Relaxed crystal structures

Ag5AlTe4 (P-42m), relaxed in r2SCAN+rVV10:
{"group": "P-42m", "cell": {"a": 6.31, "c": 6.704}, "sites": [["Al", "1a", 0, 0, 0], ["Ag", "1b", 0.5, 0.5, 0.5], ["Ag", "1c", 0, 0, 0.5], ["Ag", "1d", 0.5, 0.5, 0], ["Ag", "2f", 0.5, 0, 0.5], ["Te", "4n", 0.2428, 0.2428, 0.2275]]}

Ag5AlTe4 (P1), relaxed in r2SCAN+rVV10:
{"group": "P1", "cell": {"a": 6.376, "b": 6.309, "c": 6.533, "alpha": 89.48, "beta": 91.1, "gamma": 91.8}, "sites": [["Al", "1a", 0, 0, 0], ["Ag", "1a", 0.8, 0.703, 0.6536], ["Ag", "1a", 0.1458, 0.8338, 0.3765], ["Ag", "1a", 0.4978, 0.4509, -0.0921], ["Ag", "1a", 0.5609, 0.0009, 0.4099], ["Ag", "1a", 0.1443, 0.4336, 0.5821], ["Te", "1a", 0.261, 0.2537, 0.2178], ["Te", "1a", 0.7695, 0.7061, 0.1908], ["Te", "1a", 0.2876, 0.8065, 0.777], ["Te", "1a", 0.7888, 0.2166, 0.7194]]}

Ag5AlTe4 (P1), relaxed in r2SCAN+rVV10:
{"group": "P1", "cell": {"a": 5.871, "b": 6.714, "c": 6.762, "alpha": 93.23, "beta": 89.81, "gamma": 90.31}, "sites": [["Al", "1a", 0, 0, 0], ["Ag", "1a", 0.9992, 0.8745, 0.5182], ["Ag", "1a", 0.2867, 0.6534, 0.2471], ["Ag", "1a", 0.4226, 0.3982, -0.0806], ["Ag", "1a", 0.535, -0.0335, 0.4587], ["Ag", "1a", 0.1116, 0.4664, 0.5898], ["Te", "1a", 0.2566, 0.22, 0.2531], ["Te", "1a", 0.7884, 0.7129, 0.182], ["Te", "1a", 0.3232, 0.7847, 0.7962], ["Te", "1a", 0.7935, 0.2157, 0.7427]]}

Ag2Te (P21/c), relaxed in r2SCAN:
{"group": "P2_1/c", "cell": {"a": 8.331, "b": 4.498, "c": 9.051, "beta": 125.35}, "sites": [["Ag", "4e", 0.0321, 0.1173, 0.3732], ["Ag", "4e", 0.3349, 0.8548, 0.9877], ["Te", "4e", 0.2725, 0.147, 0.2408]]}

AgHf2Te4 (P2/m), relaxed in r2SCAN+rVV10:
{"group": "P2/m", "cell": {"a": 6.933, "b": 4.018, "c": 7.032, "beta": 89.4}, "sites": [["Hf", "1a", 0, 0, 0], ["Hf", "1e", 0.5, 0.5, 0], ["Ag", "1c", 0, 0, 0.5], ["Te", "2m", 0.3374, 0, 0.2478], ["Te", "2n", 0.826, 0.5, 0.247]]}

AgHf2Te4 (Pm), relaxed in r2SCAN+rVV10:
{"group": "Pm", "cell": {"a": 6.978, "b": 4.003, "c": 7.517, "beta": 88.19}, "sites": [["Hf", "1a", 0, 0, 0], ["Hf", "1b", 0.5252, 0.5, -0.0241], ["Ag", "1a", 0.3676, 0, 0.5556], ["Te", "1a", 0.342, 0, 0.2027], ["Te", "1a", 0.7042, 0, 0.7439], ["Te", "1b", 0.8307, 0.5, 0.2277], ["Te", "1b", 0.1775, 0.5, 0.7641]]}

Ag3SiTe3 (P-3), relaxed in r2SCAN+rVV10:
{"group": "P-3", "cell": {"a": 7.589, "c": 7.909}, "sites": [["Si", "2c", 0, 0, 0.1497], ["Te", "6g", 0.3442, 0.0286, 0.2086], ["Ag", "6g", 0.7157, 0.1384, 0.4771]]}

Li3SiTe3 (P-3), relaxed in r2SCAN+rVV10:
{"group": "P-3", "cell": {"a": 7.677, "c": 7.357}, "sites": [["Si", "2c", 0, 0, 0.1601], ["Te", "6g", 0.2881, -0.06, 0.2384], ["Li", "6g", 0.6938, 0.0633, 0.3768]]}

Ag2Te (P21/c), relaxed in r2SCAN+rVV10:
{"group": "P2_1/n", "cell": {"a": 4.522, "b": 7.268, "c": 8.734, "beta": 105.42}, "sites": [["Ag", "4e", 0.7004, -0.0107, 0.3934], ["Ag", "4e", 0.2354, 0.3756, 0.461], ["Te", "4e", 0.3508, 0.2428, 0.1601]]}

Ag7Te4 (P1), relaxed in r2SCAN+rVV10:
{"group": "P1", "cell": {"a": 7.926, "b": 4.433, "c": 8.716, "alpha": 92.47, "beta": 123.25, "gamma": 88.02}, "sites": [["Ag", "1a", 0.9687, 0.624, 0.1263], ["Ag", "1a", 1.0024, 0.8441, 0.6066], ["Ag", "1a", 0.0154, 0.3311, 0.8544], ["Ag", "1a", 0.3163, 0.8155, 0.9936], ["Ag", "1a", 0.6606, 0.2733, 0.4895], ["Ag", "1a", 0.6864, 0.123, 0.0284], ["Ag", "1a", 0.2968, 0.6976, 0.4956], ["Te", "1a", 0.2458, 0.1368, 0.2424], ["Te", "1a", 0.7141, 0.6272, 0.2558], ["Te", "1a", 0.7212, 0.8175, 0.745], ["Te", "1a", 0.2889, 0.3174, 0.7417]]}

Ag2Te (P1), relaxed in r2SCAN+rVV10:
{"group": "P1", "cell": {"a": 7.525, "b": 8.236, "c": 8.776, "alpha": 64.8, "beta": 64.96, "gamma": 64.2}, "sites": [["Te", "1a", 0.125, 0.125, 0.125], ["Te", "1a", 0.7587, 0.8425, 1.0317], ["Te", "1a", 0.628, 0.2904, 0.6153], ["Te", "1a", 0.0486, 0.5787, 0.4817], ["Te", "1a", 0.4409, -0.0577, 0.5561], ["Te", "1a", 0.4931, 0.5197, -0.018], ["Ag", "1a", 0.6957, 0.6238, 0.3776], ["Ag", "1a", 0.2521, 0.7114, 0.5828], ["Ag", "1a", 0.2026, 0.286, 0.7608], ["Ag", "1a", 0.1733, 0.8772, 0.9158], ["Ag", "1a", 0.8158, 0.1822, 0.9757], ["Ag", "1a", 0.8652, 0.9705, 0.4884], ["Ag", "1a", -0.1404, 0.6458, 0.8026], ["Ag", "1a", 0.6852, 0.3425, 0.261], ["Ag", "1a", 0.376, 0.7258, 0.2154], ["Ag", "1a", 0.3736, 0.2191, 0.2533], ["Ag", "1a", 0.0829, 0.5057, 0.0575], ["Ag", "1a", 0.0323, 0.1452, 0.6088]]}

Ag2Te (P212121), relaxed in r2SCAN+rVV10:
{"group": "P2_12_12_1", "cell": {"a": 4.444, "b": 7.905, "c": 7.686}, "sites": [["Ag", "4a", -0.1315, 0.3469, 0.4164], ["Ag", "4a", 0.8662, -0.0169, 0.3929], ["Te", "4a", 0.3559, 0.1627, 0.2133]]}

Ag2Te (P21/c), relaxed in r2SCAN+rVV10:
{"group": "P2_1/c", "cell": {"a": 7.395, "b": 4.876, "c": 7.849, "beta": 87.22}, "sites": [["Ag", "4e", 0.7046, 0.926, 0.0058], ["Ag", "4e", 0.5683, 0.0735, 0.6699], ["Te", "4e", 0.8056, 0.0617, 0.3405]]}
